Relaxed point defects in DyGaO3 (Pnma)

Each is one defect in a periodic cell, named by the atoms that it adds and removes. Nearby atoms may have rearranged, and its site needn't be the most stable one. Unless it was free, the lattice is the bulk crystal's, which may come from another functional.

One interstitial Ga atom (Dy16Ga17O48, charge +2, atomic moments summing to 0.9 μB), loosely relaxed in r2SCAN:
81
Lattice="0 0 10.4876 -5.5326 -7.5368 5.2438 5.5326 -7.5368 5.2438" pbc="T T T"
Dy -0.398 -1.849 2.656
O 1.157 -3.269 3.537
O -1.896 -3.259 4.262
O -0.256 -5.819 4.467
Ga 0.559 -4.274 4.933
Ga -5.459 -7.484 5.297
Dy 3.237 -5.757 5.318
Dy -2.45 -5.683 5.326
Ga -1.056 -2.897 5.865
O 0.281 -1.671 6.108
O 1.671 -7.159 6.219
O -3.87 -7.108 6.323
O 1.779 -4.346 6.278
O 4.463 -7.165 6.85
O -1.106 -7.129 6.803
O -1.242 -4.378 6.975
O -2.612 -9.406 7.294
O 2.912 -9.388 7.345
Dy 0.365 -5.721 7.834
Ga 2.699 -11.27 7.857
Dy -0.451 -9.413 7.901
Ga -2.808 -7.529 7.885
Ga 2.768 -7.513 7.851
Ga 2.775 -3.796 7.873
Dy -0.324 -1.778 8.3
O 2.576 -5.681 8.432
O -3.043 -5.678 8.501
O 0.984 -7.882 8.837
O 0.993 -10.859 8.865
O -4.486 -7.985 8.949
O 1.072 -3.411 8.875
O -1.722 -7.947 9.438
O -1.721 -10.915 9.478
O 3.84 -7.941 9.482
O -1.72 -3.315 9.489
O -0.157 -13.194 9.928
O -0.243 -5.641 9.992
Dy 2.118 -9.27 10.232
Dy -3.123 -9.378 10.411
Ga -0.037 -11.309 10.496
Ga -0.132 -7.532 10.462
Ga -0.019 -3.773 10.503
Dy -2.461 -5.598 10.613
Dy 3.137 -5.644 10.571
O 0.064 -9.403 11.034
O 0.176 -1.868 10.962
O 1.623 -11.732 11.526
O 1.646 -7.173 11.456
O -3.873 -7.037 11.548
O 1.665 -4.188 11.481
O -1.098 -11.732 12.099
O -1.157 -7.143 12.062
O 4.383 -7.008 12.109
O -1.098 -4.108 12.137
O 3.178 -9.517 12.289
O -2.623 -9.442 12.566
Dy 0.361 -5.719 12.8
Dy 0.338 -13.178 13.045
Ga -2.784 -7.516 13.114
Ga 2.768 -7.521 13.072
Ga 2.682 -11.349 13.172
Dy -0.422 -9.442 13.204
O -2.965 -5.601 13.662
O 2.477 -5.642 13.698
O 1.075 -10.871 14.128
O 1.142 -8.045 14.052
O -4.383 -7.881 14.207
O -1.691 -10.925 14.707
O -1.688 -7.992 14.682
O 3.83 -7.925 14.707
O -0.2 -13.161 15.194
Dy -3.101 -9.454 15.643
Ga -0.021 -11.297 15.722
Dy 2.346 -9.397 15.672
Ga -0.02 -7.587 15.692
Ga -0.009 -15.003 15.778
O 0.146 -9.426 16.255
O 1.647 -11.653 16.752
O -1.108 -11.677 17.329
Dy 0.365 -13.131 18.253
Ga -2.747 -11.319 18.329

O in place of one Dy atom (Dy15Ga16O49, charge +1, atomic moments summing to 1.7 μB), loosely relaxed in r2SCAN:
80
Lattice="0 0 10.4876 -5.5326 -7.5368 5.2438 5.5326 -7.5368 5.2438" pbc="T T T"
Dy -0.348 -1.923 2.759
O 1.105 -3.411 3.667
O -1.643 -3.338 4.199
O -0.171 -5.66 4.699
Ga -5.42 -7.47 5.202
Dy 3.063 -5.66 5.194
Ga 0.01 -0.052 5.215
Ga 0.01 -7.532 5.265
Ga 0.008 -3.788 5.267
Dy -2.39 -5.66 5.353
O 0.204 -1.919 5.818
O -3.735 -7.266 6.123
O 1.703 -7.11 6.303
O 1.702 -4.209 6.303
O -1.096 -7.146 6.865
O 4.463 -6.828 6.875
O -1.096 -4.174 6.866
O -2.588 -9.457 7.328
O 3.019 -9.347 7.304
Ga -2.896 -7.557 7.836
Dy 0.312 -5.66 7.795
Ga 2.774 -11.291 7.867
Dy -0.406 -9.418 7.964
Ga 2.682 -7.526 7.952
Ga 2.684 -3.795 7.951
Dy -0.406 -1.902 7.964
O -2.839 -5.66 8.335
O 2.479 -5.66 8.516
O 1.099 -10.882 8.832
O -4.401 -8.04 8.942
O 1.058 -7.983 8.919
O 1.059 -3.336 8.92
O -1.674 -10.972 9.517
O -1.696 -7.959 9.454
O 3.873 -7.938 9.45
O -1.695 -3.361 9.454
O -0.188 -13.197 9.859
O -0.226 -5.659 9.949
Ga 0.11 -11.387 10.448
Dy -3.105 -9.454 10.408
Dy 2.388 -9.442 10.408
Ga -0.046 -7.581 10.494
Ga -0.045 -3.738 10.494
Dy -2.404 -5.658 10.596
Dy 3.101 -5.659 10.638
O 0.143 -9.501 11.07
O 0.144 -1.817 11.07
O 1.796 -11.589 11.368
O 1.639 -7.163 11.499
O -3.847 -7.145 11.506
O 1.639 -4.155 11.5
O -1.071 -12.028 12.119
O -1.107 -7.144 12.086
O 4.446 -7.14 12.069
O -1.107 -4.175 12.087
O -2.513 -9.51 12.546
O 2.945 -9.399 12.57
O -0.45 -13.198 12.709
Dy 0.34 -5.66 13.009
Ga 2.637 -11.3 13.079
Ga -2.759 -7.568 13.109
Ga 2.757 -7.551 13.094
Ga 2.755 -3.768 13.097
Dy -0.346 -9.396 13.246
O 2.564 -5.66 13.553
O -2.947 -5.661 13.67
O -4.433 -7.975 14.074
O 1.133 -10.816 14.186
O 1.107 -7.907 14.153
O -1.659 -10.919 14.693
O -1.642 -7.983 14.685
O 3.86 -7.884 14.76
O -0.173 -13.197 15.331
Ga 0.011 -11.269 15.701
Dy -3.143 -9.414 15.653
Dy 2.429 -9.403 15.651
O 0.205 -9.4 16.305
O 1.685 -11.711 16.751
O -1.087 -11.715 17.313
Dy 0.4 -13.196 18.203

O in place of one Dy atom (Dy15Ga16O49, charge -1), loosely relaxed in r2SCAN:
80
Lattice="0 0 10.4876 -5.5326 -7.5368 5.2438 5.5326 -7.5368 5.2438" pbc="T T T"
Ga -2.754 -3.759 2.628
Dy -0.346 -1.916 2.762
O 1.105 -3.411 3.659
O -1.648 -3.326 4.198
O -0.177 -5.661 4.662
Dy 3.059 -5.661 5.191
Ga 0.011 -7.536 5.264
Ga 0.011 -3.787 5.265
Dy -2.387 -5.66 5.353
O 0.198 -1.902 5.802
O -3.748 -7.245 6.108
O 1.687 -7.104 6.296
O 1.686 -4.217 6.297
O -1.08 -7.155 6.83
O 4.434 -6.844 6.828
O -1.081 -4.166 6.83
O -2.616 -9.406 7.347
O 3.025 -9.333 7.301
Dy 0.264 -5.66 7.826
Ga -2.769 -11.284 7.856
Dy -0.425 -9.411 7.944
Ga -2.926 -7.47 7.851
Ga 2.682 -7.512 7.94
Ga 2.685 -3.808 7.938
Dy -0.43 -1.909 7.944
O -2.819 -5.659 8.395
O 2.46 -5.66 8.516
O 1.106 -10.847 8.836
O -4.409 -8.058 8.94
O 1.052 -7.98 8.914
O 1.053 -3.338 8.913
O -1.691 -10.952 9.537
O -1.677 -7.957 9.463
O 3.864 -7.919 9.454
O -1.677 -3.364 9.462
O -0.205 -13.196 9.797
O -0.202 -5.66 9.996
Ga 0.102 -11.4 10.43
Dy -3.12 -9.428 10.402
Dy 2.385 -9.441 10.415
Ga -5.509 -7.532 10.437
Ga -0.03 -7.583 10.504
Dy -2.411 -5.658 10.528
Ga -0.032 -3.736 10.503
Dy 3.172 -5.66 10.622
O 0.158 -9.501 11.08
O 0.158 -1.817 11.08
O 1.784 -11.608 11.354
O -3.792 -7.182 11.509
O 1.672 -7.174 11.494
O 1.673 -4.144 11.492
O -1.102 -12.011 12.071
O -1.076 -7.167 12.111
O 4.442 -7.231 12.141
O -1.076 -4.154 12.112
O -2.508 -9.523 12.542
O 2.915 -9.45 12.587
O -0.482 -13.2 12.69
Dy 0.36 -5.659 12.977
Ga 2.605 -11.385 13.097
Ga -2.756 -7.564 13.115
Ga 2.765 -7.573 13.1
Dy -0.345 -9.405 13.251
O 2.569 -5.659 13.551
O -2.968 -5.661 13.678
O -4.427 -8.011 14.078
O 1.106 -7.908 14.147
O 1.123 -10.797 14.186
O -1.67 -10.936 14.698
O -1.648 -7.998 14.683
O 3.841 -7.901 14.782
O -0.151 -13.196 15.546
Dy 2.418 -9.429 15.648
Ga 0.022 -11.323 15.684
Dy -3.15 -9.415 15.662
Ga -5.43 -7.456 15.671
O 0.199 -9.418 16.29
O 1.741 -11.673 16.753
O -1.092 -11.624 17.384
Dy 0.395 -13.195 18.099

O in place of one Dy atom (Dy15Ga16O49, charge -3), loosely relaxed in r2SCAN:
80
Lattice="0 0 10.4876 -5.5326 -7.5368 5.2438 5.5326 -7.5368 5.2438" pbc="T T T"
Dy -0.347 -1.831 2.721
O 1.077 -3.395 3.628
O -1.659 -3.308 4.214
O -0.218 -5.627 4.665
Ga -5.375 -7.45 5.243
Ga -0.013 -3.726 5.238
Ga -0.009 -7.534 5.26
Dy 3.099 -5.528 5.298
Dy -2.378 -5.608 5.405
O 0.198 -1.857 5.812
O -3.571 -7.302 6.034
O 1.572 -7.031 6.291
O 1.631 -4.139 6.285
O 3.891 -7.054 6.679
O -1.089 -4.127 6.838
O -1.064 -7.123 6.865
O -2.588 -9.422 7.29
O 2.938 -9.409 7.359
Ga -2.866 -7.488 7.845
Dy 0.294 -5.601 7.789
Ga 2.763 -11.292 7.896
Ga 2.792 -3.805 7.888
Dy -0.425 -9.433 7.976
Ga 2.621 -7.515 7.968
Dy -0.41 -1.878 7.964
O -2.834 -5.65 8.379
O 2.44 -5.628 8.532
O 1.062 -10.887 8.903
O 1.047 -7.985 8.93
O 1.076 -3.336 8.891
O -4.306 -8.109 9.001
O -1.708 -10.897 9.451
O -1.666 -7.957 9.476
O 3.848 -7.918 9.466
O -1.687 -3.355 9.476
O -0.21 -13.193 9.884
O -0.21 -5.644 9.962
Dy 2.373 -9.439 10.424
Ga -5.483 -7.502 10.422
Dy -3.101 -9.429 10.455
Ga -0.021 -7.536 10.51
Dy -2.425 -5.641 10.519
Ga -0.008 -3.75 10.494
Ga 0.028 -11.379 10.578
Dy 3.216 -5.648 10.598
O 0.18 -1.877 11.03
O 0.168 -9.412 11.071
O 1.777 -11.571 11.407
O -3.805 -7.115 11.532
O 1.685 -7.122 11.5
O 1.685 -4.175 11.491
O -1.202 -11.644 12.011
O 4.448 -7.168 12.105
O -1.088 -7.094 12.094
O -1.082 -4.165 12.107
O -0.247 -14.69 12.368
O -2.583 -9.405 12.616
O 2.932 -9.42 12.567
Dy 0.384 -5.64 13.008
Ga 2.631 -11.345 13.129
Ga -2.743 -7.517 13.132
Ga 2.779 -7.54 13.113
Dy -0.367 -9.465 13.223
O 2.581 -5.643 13.612
O -2.96 -5.644 13.73
O -4.437 -7.946 14.084
O 1.103 -7.91 14.135
O 1.166 -10.749 14.233
O -1.648 -10.919 14.726
O -1.59 -8.007 14.657
O 3.905 -7.966 14.678
O -0.135 -13.182 15.419
Dy -3.126 -9.411 15.61
Ga 0.052 -11.321 15.707
Dy 2.445 -9.361 15.67
O 0.227 -9.417 16.331
O 1.716 -11.717 16.794
O -1.078 -11.66 17.368
Dy 0.382 -13.193 18.179
Ga -2.776 -11.277 18.332

O in place of one Dy atom (Dy15Ga16O49, charge -5), loosely relaxed in r2SCAN:
80
Lattice="0 0 10.4876 -5.5326 -7.5368 5.2438 5.5326 -7.5368 5.2438" pbc="T T T"
Ga -2.751 -3.785 2.654
Dy -0.303 -1.71 2.72
O 1.041 -3.383 3.605
O -1.671 -3.338 4.264
O -0.209 -5.615 4.65
Ga -0.042 -7.531 5.268
Dy 3.066 -5.624 5.298
Ga 0.002 -3.706 5.252
Dy -2.33 -5.542 5.432
O -3.457 -7.279 5.766
O 0.203 -1.88 5.895
O 3.799 -7.418 6.316
O 1.465 -6.989 6.32
O 1.645 -4.155 6.269
O -1.084 -7.133 6.86
O -1.072 -4.143 6.869
O -2.705 -9.358 7.274
O 2.94 -9.465 7.443
O -5.17 -7.247 7.4
Ga -3.321 -7.403 7.734
Ga -2.803 -11.246 7.834
Dy 0.286 -5.647 7.788
Ga 2.726 -7.496 7.864
Ga 2.797 -3.812 7.873
Dy -0.515 -9.31 7.972
Dy -0.429 -1.887 8.014
O -2.85 -5.652 8.354
O 2.522 -5.65 8.449
O 1.023 -10.869 8.893
O 1.077 -7.944 8.901
O 1.082 -3.373 8.89
O -4.205 -8.193 9.286
O -1.698 -10.862 9.402
O 3.873 -7.893 9.45
O -1.712 -3.345 9.482
O -1.622 -7.955 9.566
O -0.24 -13.196 9.919
O -0.217 -5.64 9.961
Dy 2.349 -9.435 10.32
Dy -3.02 -9.48 10.534
Ga -5.47 -7.504 10.498
Ga -0.019 -7.532 10.524
Dy -2.44 -5.696 10.498
Ga -0.026 -3.764 10.502
Ga 0.01 -11.367 10.555
Dy 3.252 -5.619 10.562
Ga 0.109 -14.898 10.778
O 0.151 -1.895 11.003
O 0.174 -9.41 11.087
O 1.739 -11.584 11.408
O 1.678 -7.09 11.466
O 1.681 -4.179 11.477
O -3.807 -7.074 11.626
O -1.23 -11.656 11.972
O 4.42 -7.105 12.044
O -1.082 -7.101 12.137
O -1.104 -4.208 12.088
O 2.915 -9.44 12.451
O -2.578 -9.413 12.69
Ga 2.738 -7.561 13.03
Dy 0.381 -5.626 13.017
Ga 2.609 -11.322 13.123
Dy -0.341 -9.452 13.238
Ga -2.763 -7.497 13.195
O 2.578 -5.626 13.606
O -2.968 -5.629 13.777
O -4.49 -7.946 14.074
O 1.09 -7.88 14.12
O 1.179 -10.724 14.24
O 3.84 -8.01 14.471
O -1.542 -8.058 14.634
O -1.637 -10.942 14.726
O -0.09 -13.17 15.399
Dy -3.17 -9.4 15.548
Ga 0.102 -11.302 15.738
Dy 2.536 -9.25 15.74
O 0.263 -9.407 16.347
O 1.717 -11.754 16.817
O -1.098 -11.644 17.351
Dy 0.367 -13.195 18.241

O in place of one Dy atom (Dy15Ga16O49, charge -2, atomic moments summing to 0.9 μB), loosely relaxed in r2SCAN:
80
Lattice="0 0 10.4876 -5.5326 -7.5368 5.2438 5.5326 -7.5368 5.2438" pbc="T T T"
Dy -0.357 -1.913 2.736
O 1.075 -3.403 3.635
O -1.659 -3.312 4.194
O -0.222 -5.658 4.66
Ga -0.011 -3.776 5.244
Dy 3.143 -5.604 5.304
Dy -2.407 -5.65 5.382
O 0.188 -1.889 5.8
O -3.738 -7.268 6.099
O 1.705 -7.105 6.265
O 1.641 -4.194 6.264
O -1.073 -7.141 6.827
O -1.091 -4.154 6.828
O 4.481 -7.07 6.854
O -2.616 -9.409 7.309
O 2.997 -9.368 7.299
Ga -2.919 -7.484 7.849
Dy 0.298 -5.639 7.785
Ga 2.759 -11.297 7.884
Ga 2.677 -7.541 7.92
Ga 2.771 -3.807 7.86
Dy -0.42 -1.914 7.946
Dy -0.437 -9.421 7.971
O -2.832 -5.664 8.386
O 2.491 -5.668 8.446
O 1.086 -10.858 8.872
O -4.399 -8.078 8.947
O 1.055 -7.965 8.899
O 1.077 -3.36 8.89
O -1.699 -10.899 9.454
O -1.686 -7.951 9.464
O 3.854 -7.922 9.458
O -1.68 -3.368 9.466
O -0.194 -13.192 9.846
O -0.199 -5.654 9.955
Dy -3.12 -9.434 10.414
Dy 2.379 -9.434 10.432
Ga -5.506 -7.528 10.439
Ga 0.049 -11.38 10.531
Ga -0.021 -7.546 10.498
Dy -2.41 -5.654 10.524
Ga -0.016 -3.754 10.494
Dy 3.183 -5.657 10.562
O 0.178 -9.42 11.053
O 0.175 -1.861 11.058
O 1.781 -11.58 11.38
O -3.802 -7.153 11.513
O 1.688 -7.129 11.502
O 1.682 -4.181 11.496
O -1.191 -11.675 11.985
O 4.436 -7.213 12.148
O -1.083 -7.124 12.095
O -1.076 -4.166 12.108
O -2.575 -9.436 12.573
O 2.921 -9.432 12.6
O -0.352 -13.618 12.832
Dy 0.376 -5.658 12.999
Ga 2.61 -11.377 13.109
Ga -2.752 -7.537 13.12
Ga 2.768 -7.542 13.129
Dy -0.375 -9.464 13.201
O -2.977 -5.656 13.702
O 2.569 -5.651 13.651
O -4.442 -7.993 14.078
O 1.083 -7.932 14.127
O 1.13 -10.796 14.203
O -1.671 -10.947 14.708
O -1.64 -8.009 14.676
O 3.857 -7.922 14.779
O -0.137 -13.194 15.548
Dy -3.143 -9.428 15.631
Dy 2.403 -9.418 15.634
Ga 0.022 -11.317 15.695
Ga -5.428 -7.475 15.671
Ga 0.001 -7.542 15.733
O 0.201 -9.419 16.311
O 1.734 -11.683 16.768
O -1.097 -11.642 17.372
Dy 0.38 -13.189 18.125
Ga -2.775 -11.29 18.34

O in place of one Dy atom (Dy15Ga16O49, charge -4, atomic moments summing to 0.9 μB), loosely relaxed in r2SCAN:
80
Lattice="0 0 10.4876 -5.5326 -7.5368 5.2438 5.5326 -7.5368 5.2438" pbc="T T T"
Ga -2.766 -3.785 2.654
Dy -0.345 -1.766 2.744
O 1.067 -3.37 3.624
O -1.666 -3.333 4.236
O -0.226 -5.62 4.644
Ga -0.007 -3.72 5.244
Ga -0.035 -7.536 5.254
Dy 3.076 -5.602 5.3
Dy -2.357 -5.583 5.413
Ga -5.397 -7.376 5.528
O 0.21 -1.851 5.823
O -3.528 -7.299 6.019
O 3.805 -7.394 6.347
O 1.474 -6.992 6.305
O 1.64 -4.139 6.273
O -1.078 -4.144 6.838
O -1.089 -7.124 6.874
O -2.584 -9.415 7.278
O 2.902 -9.463 7.437
Ga -2.893 -7.47 7.845
Dy 0.294 -5.614 7.794
Ga 2.703 -7.496 7.89
Dy -0.42 -9.423 7.97
Dy -0.418 -1.845 7.983
O -2.811 -5.633 8.397
O 2.502 -5.64 8.456
O 1.033 -10.915 8.909
O 1.07 -7.958 8.898
O 1.075 -3.339 8.895
O -4.221 -8.135 9.097
O -1.696 -10.901 9.428
O -1.639 -7.965 9.483
O 3.847 -7.908 9.466
O -1.685 -3.321 9.484
O -0.224 -13.214 9.937
O -0.209 -5.637 9.964
Dy 2.358 -9.441 10.34
Ga -5.466 -7.482 10.44
Dy -3.069 -9.469 10.467
Ga -0.021 -7.536 10.5
Dy -2.433 -5.647 10.538
Ga -0.017 -3.742 10.498
Ga 0.023 -11.386 10.588
Dy 3.242 -5.628 10.563
O 0.172 -9.41 11.074
O 0.175 -1.864 11.06
O 1.76 -11.594 11.408
O 1.674 -7.093 11.468
O 1.684 -4.171 11.48
O -3.825 -7.092 11.578
O -1.22 -11.649 11.996
O 4.438 -7.125 12.047
O -1.1 -7.1 12.099
O -1.099 -4.189 12.091
O 2.933 -9.446 12.455
O -2.59 -9.401 12.636
O -0.001 -14.667 12.686
Ga 2.734 -7.562 13.033
Dy 0.379 -5.639 13.002
Ga -2.742 -11.331 13.119
Ga 2.622 -11.322 13.123
Dy -0.363 -9.446 13.229
Ga -2.774 -7.513 13.162
O 2.569 -5.633 13.613
O -2.97 -5.64 13.752
O -4.463 -7.926 14.137
O 1.06 -7.883 14.102
O 1.184 -10.709 14.232
O 3.829 -8.002 14.487
O -1.651 -10.918 14.724
O -1.6 -8.014 14.664
O -0.118 -13.164 15.356
Dy -3.16 -9.401 15.596
Ga 0.09 -11.313 15.711
Dy 2.519 -9.269 15.719
O 0.248 -9.413 16.328
O 1.702 -11.746 16.813
O -1.08 -11.674 17.354
Dy 0.354 -13.209 18.244
Ga -2.78 -11.274 18.327

O in place of one Ga atom (Dy16Ga15O49, charge +1, atomic moments summing to 1.8 μB), loosely relaxed in r2SCAN:
80
Lattice="0 0 10.4876 -5.5326 -7.5368 5.2438 5.5326 -7.5368 5.2438" pbc="T T T"
Dy -0.4 -1.81 2.76
O 1.098 -3.37 3.615
O -1.659 -3.367 4.203
O -0.184 -5.67 4.681
Ga 0.01 -3.796 5.191
Dy -2.392 -5.685 5.367
Dy 3.172 -5.67 5.445
O 0.18 -1.882 5.716
O -3.708 -7.17 6.297
O 1.684 -7.158 6.255
O 1.685 -4.143 6.26
O -1.077 -4.145 6.833
O -1.022 -7.163 6.853
O 4.342 -7.121 6.949
O -2.538 -9.455 7.344
O 2.931 -9.445 7.352
Dy 0.366 -5.648 7.735
Dy -0.409 -2.031 7.811
Dy -0.346 -9.425 7.922
Ga -2.716 -7.538 7.879
Ga 2.742 -7.529 7.892
O -2.935 -5.643 8.41
O 2.513 -5.616 8.418
O 1.098 -10.888 8.899
O 1.094 -7.962 8.892
O -4.418 -7.93 8.913
O 1.08 -3.309 8.899
O -1.684 -3.347 9.448
O -1.644 -10.899 9.469
O -1.672 -7.957 9.49
O 3.825 -7.921 9.515
O -0.255 -13.014 9.903
O -0.217 -5.657 9.874
Dy -3.148 -9.437 10.384
Dy 2.407 -9.44 10.354
Ga 0.014 -11.212 10.545
Ga 0.014 -7.524 10.465
Dy -2.419 -5.647 10.541
Dy 3.158 -5.62 10.521
Ga -0.011 -3.83 10.453
O 0.223 -9.387 11.096
O 0.241 -2.072 11.178
O 1.679 -11.723 11.509
O 1.665 -7.059 11.472
O 1.673 -4.199 11.524
O -3.864 -7.118 11.576
O -1.085 -11.675 12.129
O -1.02 -7.091 12.07
O 4.438 -7.114 12.081
O -1.132 -4.251 12.056
O 2.953 -9.399 12.536
O -2.622 -9.356 12.577
Dy 0.387 -13.319 12.873
Ga -2.594 -7.46 13.024
Ga 2.731 -7.508 12.984
Dy 0.403 -5.604 13.019
Ga -2.779 -11.264 13.145
Ga 2.717 -11.312 13.118
Ga -2.749 -3.798 13.118
Dy -0.362 -9.446 13.25
O -3 -5.693 13.703
O 2.617 -5.688 13.715
O 1.181 -7.975 14.138
O 1.111 -10.865 14.153
O -4.766 -7.919 14.161
O -1.707 -10.857 14.739
O 4.007 -8.017 14.691
O -1.689 -7.928 14.682
O -0.176 -13.188 15.114
O 5.348 -7.765 15.213
Ga -0.001 -15.04 15.725
Ga -0.012 -11.327 15.695
Dy 2.387 -9.474 15.699
Dy -3.178 -9.326 15.722
Ga 0.038 -7.532 15.721
O 0.188 -9.428 16.25
O 1.673 -11.707 16.753
O -1.082 -11.726 17.316
Dy 0.359 -13.168 18.239
Ga -2.743 -11.333 18.361

O in place of one Ga atom (Dy16Ga15O49, charge -1), loosely relaxed in r2SCAN:
80
Lattice="0 0 10.4876 -5.5326 -7.5368 5.2438 5.5326 -7.5368 5.2438" pbc="T T T"
Dy -0.371 -1.833 2.516
O 1.068 -3.307 3.631
O -1.682 -3.37 4.224
O -0.167 -5.644 4.699
Ga -0.017 -0.066 5.23
Dy 3.161 -5.818 5.34
Dy -2.341 -5.617 5.264
Ga 0.002 -3.722 5.253
O 0.213 -1.889 5.899
O -3.624 -7.182 6.188
O 1.703 -4.233 6.227
O 1.646 -7.142 6.297
O -1.13 -4.23 6.798
O -1.065 -7.151 6.858
O 4.355 -7.167 7.071
O -2.585 -9.433 7.278
O 2.916 -9.438 7.322
Dy 0.357 -5.61 7.726
Ga -2.752 -3.785 7.848
Ga 2.763 -3.786 7.845
Ga 2.762 -11.3 7.868
Dy -0.374 -9.478 7.926
Ga -2.707 -7.554 7.913
Ga 2.683 -7.561 7.948
Dy -0.399 -1.719 8.185
O -2.945 -5.685 8.439
O 2.512 -5.659 8.471
O -4.461 -7.95 8.834
O 1.076 -3.359 8.822
O 1.078 -10.92 8.923
O 1.071 -8.024 8.92
O -1.648 -10.927 9.463
O -1.652 -8.027 9.464
O 3.817 -7.96 9.527
O -1.714 -3.397 9.465
O -0.062 -13.187 9.902
O -0.197 -5.672 9.885
Dy -3.159 -9.462 10.374
Dy 2.411 -9.453 10.416
Ga -0.013 -11.23 10.547
Ga -0.002 -7.553 10.487
Ga 0.032 -3.809 10.466
Dy 3.135 -5.66 10.599
Dy -2.375 -5.611 10.586
O 0.194 -14.17 10.894
O 0.149 -1.986 10.936
O 0.219 -9.418 11.12
O -3.824 -7.12 11.401
O 1.661 -11.769 11.513
O 1.661 -7.118 11.509
O 1.661 -4.247 11.53
O -1.087 -7.092 12.045
O -1.093 -11.837 12.054
O 4.433 -7.143 12.09
O -1.099 -4.191 12.079
O -2.484 -9.465 12.474
O 2.94 -9.445 12.552
Ga -2.725 -7.564 13.024
Dy 0.364 -5.643 13.032
Dy 0.384 -13.231 13.066
Ga 2.711 -7.544 13.1
Ga 2.75 -3.775 13.102
Dy -0.372 -9.437 13.268
O -2.916 -5.64 13.608
O 2.556 -5.634 13.685
O -4.328 -7.908 13.943
O 1.075 -10.94 14.124
O 1.027 -7.93 14.114
O -1.704 -10.876 14.705
O -1.648 -7.932 14.668
O 3.678 -7.902 14.686
O -0.211 -13.209 15.209
Dy 2.42 -9.414 15.641
Dy -3.282 -9.279 15.573
Ga -0.029 -11.311 15.729
Ga -0.014 -7.547 15.73
O 0.206 -9.435 16.263
O 1.655 -11.733 16.76
O -1.078 -11.734 17.352
Dy 0.449 -13.288 18.15

O in place of one Ga atom (Dy16Ga15O49, charge -3), loosely relaxed in r2SCAN:
80
Lattice="0 0 10.4876 -5.5326 -7.5368 5.2438 5.5326 -7.5368 5.2438" pbc="T T T"
Dy -0.381 -1.804 2.537
Ga -2.768 -3.777 2.638
Ga 2.762 -3.764 2.656
O 1.028 -3.329 3.631
O -1.687 -3.368 4.223
O -0.225 -5.629 4.736
Ga -0.022 -7.522 5.255
Dy -2.437 -5.684 5.338
Ga -0.033 -3.713 5.29
Dy 3.28 -5.872 5.375
O 0.166 -1.879 5.935
O 1.711 -4.22 6.217
O 1.64 -7.181 6.308
O -3.694 -7.172 6.37
O -1.169 -4.247 6.819
O -1.026 -7.173 6.912
O 4.347 -7.207 6.998
O -2.586 -9.432 7.37
O 2.925 -9.442 7.359
Dy 0.396 -5.597 7.716
Dy -0.375 -9.421 7.947
Ga -2.712 -7.509 7.938
Ga 2.741 -7.525 7.958
Dy -0.488 -1.735 8.245
O -2.984 -5.642 8.477
O 2.524 -5.648 8.477
O 1.003 -3.465 8.781
O 1.095 -10.871 8.904
O -4.484 -7.967 8.905
O 1.089 -7.993 8.935
O -1.665 -10.791 9.452
O -1.677 -7.956 9.51
O -1.732 -3.366 9.482
O 3.805 -7.941 9.577
O -0.223 -5.669 9.876
O -0.202 -13.02 10.004
Dy 2.409 -9.461 10.4
Dy -3.214 -9.435 10.358
Ga -0.063 -11.241 10.541
Ga 0.013 -7.528 10.492
Ga 5.511 -7.543 10.53
Ga 0.045 -3.841 10.46
Dy -2.416 -5.586 10.58
Dy 3.157 -5.629 10.592
O 0.152 -2.03 10.942
O 0.236 -9.404 11.114
O 1.669 -11.723 11.532
O -3.83 -7.088 11.456
O 1.66 -7.068 11.517
O 1.674 -4.221 11.542
O -1.039 -7.027 12.047
O 4.427 -7.066 12.119
O -1.112 -4.199 12.084
O -1.076 -11.768 12.171
O -2.368 -9.462 12.363
O 2.928 -9.421 12.536
Dy 0.38 -13.357 12.849
Ga -2.601 -7.496 12.961
Ga -2.779 -11.278 13.092
Ga 2.743 -11.309 13.115
Ga 2.678 -7.526 13.094
Dy 0.381 -5.591 13.091
Dy -0.361 -9.469 13.276
O -2.952 -5.67 13.647
O -3.997 -8.489 13.696
O 2.569 -5.611 13.712
O 0.963 -7.867 14.082
O 1.113 -10.848 14.185
O -4.875 -7.53 14.409
O -1.752 -10.826 14.741
O -1.684 -7.887 14.709
O 3.573 -7.925 14.698
O -0.218 -13.182 15.099
Ga -0.021 -11.338 15.718
Dy 2.358 -9.412 15.699
Dy -3.26 -9.235 15.738
O 0.157 -9.428 16.268
O 1.651 -11.7 16.779
O -1.094 -11.707 17.34
Dy 0.343 -13.158 18.401
